Relaxed surfaces of PtSb31In32 (Cm)

Miller indices refer to the conventional cell with roughly a = 30.4 Å, b = 9.2 Å, c = 15.9 Å, beta = 100.1°. A slab's termination, or an adsorbate's site, needn't be the most stable one. Unless it was free, the lattice is the bulk crystal's, which may come from another functional.

A (511) slab with H added as an adsorbate (1 H, 64 In, 2 Pt and 62 Sb atoms), relaxed in RPBE with the first 64 atoms held:
129
Lattice="18.9551 0 0 9.419 26.821 0 0 0 21.6774" pbc="T T F"
Sb 11.86 10.31 5.819
Sb 2.41 3.572 5.876
Sb 7.161 3.567 5.884
Sb 11.888 3.572 5.873
Sb 16.616 3.571 5.854
Sb 7.161 10.336 5.887
Sb 16.625 10.293 5.856
Sb 21.368 10.278 5.875
Sb 7.123 16.907 5.918
Sb 16.585 16.983 5.87
Sb 21.313 16.996 5.87
Sb 11.835 23.683 5.868
Sb 16.584 23.693 5.87
Sb 21.326 23.679 5.884
Sb 26.055 23.671 5.889
Sb 11.769 16.839 5.98
In 14.254 2.144 6.647
In 18.984 2.153 6.636
In 14.229 8.892 6.608
In 9.533 2.142 6.666
In 4.784 2.154 6.661
In 4.798 8.888 6.697
In 9.517 8.882 6.653
In 18.99 8.859 6.651
In 14.234 15.559 6.694
In 18.955 15.556 6.666
In 23.665 15.57 6.682
In 9.477 22.252 6.674
In 14.212 22.27 6.655
In 18.947 22.267 6.665
In 23.688 22.261 6.698
In 9.398 15.508 7.008
In 16.602 4.946 8.45
Sb 14.247 6.64 8.402
In 11.698 11.739 8.401
Sb 9.445 26.738 8.448
In 2.396 4.955 8.466
In 7.163 4.959 8.468
In 11.894 4.955 8.468
Sb 4.779 6.622 8.477
Sb 9.523 6.636 8.462
Sb 18.978 6.624 8.458
In 16.574 11.636 8.457
In 21.365 11.642 8.465
In 7.286 11.769 8.46
Sb 4.799 13.328 8.465
Pt 9.509 13.327 8.484
Sb 14.182 13.313 8.466
Sb 18.978 13.328 8.474
In 7.094 18.345 8.464
In 11.853 18.352 8.478
In 16.593 18.365 8.457
In 21.335 18.352 8.466
Sb 9.474 20.021 8.479
Sb 14.217 20.036 8.461
Sb 18.963 20.034 8.472
Sb 23.695 20.03 8.521
In 21.341 25.04 8.478
In 26.035 25.038 8.482
In 11.829 25.069 8.454
In 16.586 25.075 8.458
Sb 14.205 26.741 8.466
Sb 18.972 26.742 8.492
Sb 23.687 26.741 8.475
Sb 11.89 9.953 10.733
In 9.461 14.878 10.687
Sb 2.417 3.262 10.828
Sb 7.142 3.266 10.834
Sb 11.884 3.267 10.837
Sb 16.631 3.264 10.822
Sb 16.61 9.94 10.819
Sb 7.153 9.976 10.785
Sb 21.355 9.953 10.833
Sb 7.138 16.625 10.803
Sb 11.842 16.629 10.817
Sb 16.609 16.649 10.814
Sb 21.327 16.661 10.837
Sb 11.873 23.412 10.833
Sb 16.515 23.421 10.836
In 4.78 1.54 10.927
In 9.509 1.564 10.941
In 14.258 1.567 10.924
In 19.005 1.552 10.905
In 14.246 8.219 10.891
In 18.986 8.234 10.929
In 4.78 8.254 10.926
In 9.52 8.264 10.933
In 14.231 14.939 10.918
In 18.985 14.924 10.935
In 23.697 14.953 10.898
In 14.199 21.625 10.94
In 9.573 21.654 10.936
In 18.815 21.668 10.932
In 23.634 22.187 10.89
Sb 21.132 23.528 10.933
Sb 26.178 23.484 10.928
Pt 23.702 19.64 11.398
In 7.276 19.175 12.168
In 21.174 19.246 12.166
In 11.886 12.131 12.592
In 7.138 12.169 12.631
In 16.624 5.446 12.691
In 2.412 5.451 12.691
In 7.15 5.458 12.691
In 11.884 5.46 12.693
In 16.606 12.14 12.665
In 21.362 12.161 12.674
In 11.849 18.807 12.679
In 16.572 18.825 12.677
In 11.837 25.593 12.702
In 16.556 25.597 12.713
In 26.073 25.708 12.747
In 21.268 25.737 12.77
H 23.702 19.46 12.983
Sb 9.531 13.616 13.321
Sb 4.774 0.196 13.525
Sb 0.091 0.251 13.528
Sb 14.262 0.259 13.544
Sb 4.78 6.871 13.506
Sb 9.516 6.874 13.506
Sb 14.257 6.868 13.492
Sb 18.993 6.857 13.507
Sb 14.234 13.549 13.483
Sb 18.974 13.548 13.504
Sb 4.773 13.585 13.479
Sb 14.211 20.244 13.505
Sb 9.529 20.311 13.51
Sb 18.888 20.327 13.508
Sb 9.452 0.262 13.563

A (511) slab (64 In, 2 Pt and 62 Sb atoms), relaxed in RPBE with the first 64 atoms held:
128
Lattice="18.9551 0 0 9.419 26.821 0 0 0 21.6774" pbc="T T F"
Sb 11.86 10.31 5.819
Sb 2.41 3.572 5.876
Sb 7.161 3.567 5.884
Sb 11.888 3.572 5.873
Sb 16.616 3.571 5.854
Sb 7.161 10.336 5.887
Sb 16.625 10.293 5.856
Sb 21.368 10.278 5.875
Sb 7.123 16.907 5.918
Sb 16.585 16.983 5.87
Sb 21.313 16.996 5.87
Sb 11.835 23.683 5.868
Sb 16.584 23.693 5.87
Sb 21.326 23.679 5.884
Sb 26.055 23.671 5.889
Sb 11.769 16.839 5.98
In 14.254 2.144 6.647
In 18.984 2.153 6.636
In 14.229 8.892 6.608
In 9.533 2.142 6.666
In 4.784 2.154 6.661
In 4.798 8.888 6.697
In 9.517 8.882 6.653
In 18.99 8.859 6.651
In 14.234 15.559 6.694
In 18.955 15.556 6.666
In 23.665 15.57 6.682
In 9.477 22.252 6.674
In 14.212 22.27 6.655
In 18.947 22.267 6.665
In 23.688 22.261 6.698
In 9.398 15.508 7.008
In 16.602 4.946 8.45
Sb 14.247 6.64 8.402
In 11.698 11.739 8.401
Sb 9.445 26.738 8.448
In 2.396 4.955 8.466
In 7.163 4.959 8.468
In 11.894 4.955 8.468
Sb 4.779 6.622 8.477
Sb 9.523 6.636 8.462
Sb 18.978 6.624 8.458
In 16.574 11.636 8.457
In 21.365 11.642 8.465
In 7.286 11.769 8.46
Sb 4.799 13.328 8.465
Pt 9.509 13.327 8.484
Sb 14.182 13.313 8.466
Sb 18.978 13.328 8.474
In 7.094 18.345 8.464
In 11.853 18.352 8.478
In 16.593 18.365 8.457
In 21.335 18.352 8.466
Sb 9.474 20.021 8.479
Sb 14.217 20.036 8.461
Sb 18.963 20.034 8.472
Sb 23.695 20.03 8.521
In 21.341 25.04 8.478
In 26.035 25.038 8.482
In 11.829 25.069 8.454
In 16.586 25.075 8.458
Sb 14.205 26.741 8.466
Sb 18.972 26.742 8.492
Sb 23.687 26.741 8.475
In 9.286 15.011 10.577
Sb 11.888 9.971 10.738
Sb 2.409 3.255 10.83
Sb 7.152 3.258 10.835
Sb 11.893 3.259 10.837
Sb 16.624 3.255 10.822
Sb 21.354 9.948 10.827
Sb 7.163 9.986 10.791
Sb 16.609 9.952 10.825
Sb 11.789 16.645 10.827
Sb 16.612 16.663 10.819
Sb 11.847 23.382 10.826
Sb 16.548 23.392 10.829
In 4.782 1.542 10.928
In 9.523 1.548 10.948
In 14.259 1.539 10.939
In 18.993 1.537 10.912
In 14.24 8.23 10.89
In 18.979 8.235 10.926
In 4.79 8.261 10.918
In 9.531 8.266 10.929
In 23.659 14.896 10.929
In 14.203 14.966 10.917
Sb 21.465 16.812 10.904
Sb 6.861 16.871 10.935
In 14.204 21.64 10.924
In 9.479 21.688 10.908
In 18.911 21.695 10.912
Sb 21.329 23.345 10.887
Sb 25.993 23.306 10.891
In 19.031 14.996 10.96
In 23.633 21.523 11.042
Pt 23.718 18.875 11.636
In 11.83 12.203 12.547
In 7.131 12.184 12.63
In 21.313 19.272 12.62
In 16.623 5.445 12.678
In 2.416 5.457 12.675
In 7.157 5.458 12.679
In 11.888 5.457 12.684
In 21.344 12.136 12.683
In 16.584 12.171 12.655
In 11.856 18.824 12.669
In 16.573 18.836 12.682
In 7.165 19.22 12.661
In 26.036 25.546 12.69
In 11.831 25.572 12.682
In 16.567 25.577 12.692
In 21.305 25.571 12.706
Sb 9.474 13.722 13.238
Sb 4.776 0.168 13.507
Sb 9.517 0.165 13.52
Sb 14.261 0.159 13.514
Sb 18.986 0.154 13.486
Sb 4.787 6.879 13.493
Sb 9.521 6.876 13.5
Sb 14.259 6.872 13.485
Sb 18.993 6.859 13.5
Sb 14.204 13.567 13.476
Sb 18.979 13.564 13.502
Sb 23.706 13.554 13.514
Sb 14.215 20.283 13.51
Sb 18.872 20.391 13.55
Sb 9.567 20.416 13.555

A (511) slab with CO added as an adsorbate (1 C, 64 In, 1 O, 2 Pt and 62 Sb atoms), relaxed in RPBE with the first 64 atoms held:
130
Lattice="18.9551 0 0 9.419 26.821 0 0 0 21.6774" pbc="T T F"
Sb 11.86 10.31 5.819
Sb 2.41 3.572 5.876
Sb 7.161 3.567 5.884
Sb 11.888 3.572 5.873
Sb 16.616 3.571 5.854
Sb 7.161 10.336 5.887
Sb 16.625 10.293 5.856
Sb 21.368 10.278 5.875
Sb 7.123 16.907 5.918
Sb 16.585 16.983 5.87
Sb 21.313 16.996 5.87
Sb 11.835 23.683 5.868
Sb 16.584 23.693 5.87
Sb 21.326 23.679 5.884
Sb 26.055 23.671 5.889
Sb 11.769 16.839 5.98
In 14.254 2.144 6.647
In 18.984 2.153 6.636
In 14.229 8.892 6.608
In 9.533 2.142 6.666
In 4.784 2.154 6.661
In 4.798 8.888 6.697
In 9.517 8.882 6.653
In 18.99 8.859 6.651
In 14.234 15.559 6.694
In 18.955 15.556 6.666
In 23.665 15.57 6.682
In 9.477 22.252 6.674
In 14.212 22.27 6.655
In 18.947 22.267 6.665
In 23.688 22.261 6.698
In 9.398 15.508 7.008
In 16.602 4.946 8.45
Sb 14.247 6.64 8.402
In 11.698 11.739 8.401
Sb 9.445 26.738 8.448
In 2.396 4.955 8.466
In 7.163 4.959 8.468
In 11.894 4.955 8.468
Sb 4.779 6.622 8.477
Sb 9.523 6.636 8.462
Sb 18.978 6.624 8.458
In 16.574 11.636 8.457
In 21.365 11.642 8.465
In 7.286 11.769 8.46
Sb 4.799 13.328 8.465
Pt 9.509 13.327 8.484
Sb 14.182 13.313 8.466
Sb 18.978 13.328 8.474
In 7.094 18.345 8.464
In 11.853 18.352 8.478
In 16.593 18.365 8.457
In 21.335 18.352 8.466
Sb 9.474 20.021 8.479
Sb 14.217 20.036 8.461
Sb 18.963 20.034 8.472
Sb 23.695 20.03 8.521
In 21.341 25.04 8.478
In 26.035 25.038 8.482
In 11.829 25.069 8.454
In 16.586 25.075 8.458
Sb 14.205 26.741 8.466
Sb 18.972 26.742 8.492
Sb 23.687 26.741 8.475
Sb 11.868 9.973 10.74
In 9.441 14.895 10.739
Sb 2.41 3.254 10.828
Sb 7.158 3.254 10.833
Sb 11.897 3.255 10.833
Sb 16.62 3.254 10.82
Sb 7.162 9.991 10.789
Sb 16.613 9.953 10.82
Sb 21.351 9.965 10.835
Sb 11.847 16.604 10.795
Sb 16.601 16.637 10.807
Sb 7.135 16.694 10.844
Sb 21.421 23.275 10.836
Sb 25.959 23.27 10.843
Sb 11.847 23.38 10.815
Sb 16.567 23.38 10.815
In 4.785 1.537 10.928
In 14.26 1.522 10.947
In 18.992 1.531 10.914
In 14.246 8.242 10.865
In 18.986 8.233 10.922
In 4.775 8.27 10.905
In 9.516 8.256 10.93
In 14.235 14.921 10.931
In 18.993 14.942 10.945
In 23.685 15.003 10.921
Sb 21.307 16.732 10.873
In 14.208 21.647 10.928
In 9.466 21.69 10.92
In 18.958 21.703 10.916
In 9.53 1.535 10.953
In 23.691 21.307 11.175
In 11.883 12.137 12.616
In 7.104 12.17 12.647
In 11.873 18.8 12.638
In 16.556 18.83 12.641
In 21.323 25.496 12.644
In 26.042 25.499 12.642
In 2.414 5.462 12.662
In 7.151 5.458 12.666
In 11.882 5.459 12.665
In 16.62 5.458 12.657
In 16.605 12.141 12.679
In 21.354 12.164 12.685
In 7.3 18.986 12.668
In 21.167 19.023 12.692
In 11.832 25.57 12.669
In 16.578 25.566 12.675
Sb 9.507 13.6 13.338
Pt 23.713 19.556 13.263
Sb 9.552 0.121 13.5
Sb 14.263 0.112 13.491
Sb 18.974 0.135 13.473
Sb 4.785 0.16 13.5
Sb 4.788 6.894 13.479
Sb 9.516 6.878 13.498
Sb 14.248 6.897 13.457
Sb 18.991 6.867 13.496
Sb 14.231 13.543 13.505
Sb 18.971 13.553 13.512
Sb 23.712 13.594 13.494
Sb 14.209 20.236 13.48
Sb 9.646 20.355 13.515
Sb 18.795 20.374 13.515
C 23.701 18.689 14.929
O 23.697 18.248 16.005
